Relaxed surfaces of TiMgSi2Cs2 (P-4m2)

Miller indices refer to the conventional cell with roughly a = 4.6 Å, c = 8.6 Å. A slab's termination, or an adsorbate's site, needn't be the most stable one. Unless it was free, the lattice is the bulk crystal's, which may come from another functional.

A (001) slab (4 Cs, 2 Mg, 4 Si and 2 Ti atoms), relaxed in r2SCAN:
12
Lattice="4.5575 0 0 0 4.5575 0 0 0 31.8638" pbc="T T F"
Cs 0 2.279 8.18
Si 2.279 0 10.083
Ti 0 0 11.394
Mg 2.279 2.279 11.398
Si 0 2.279 12.717
Cs 2.279 0 14.59
Cs 0 2.279 17.274
Si 2.279 0 19.147
Ti 0 0 20.47
Mg 2.279 2.279 20.466
Si 0 2.279 21.781
Cs 2.279 0 23.684
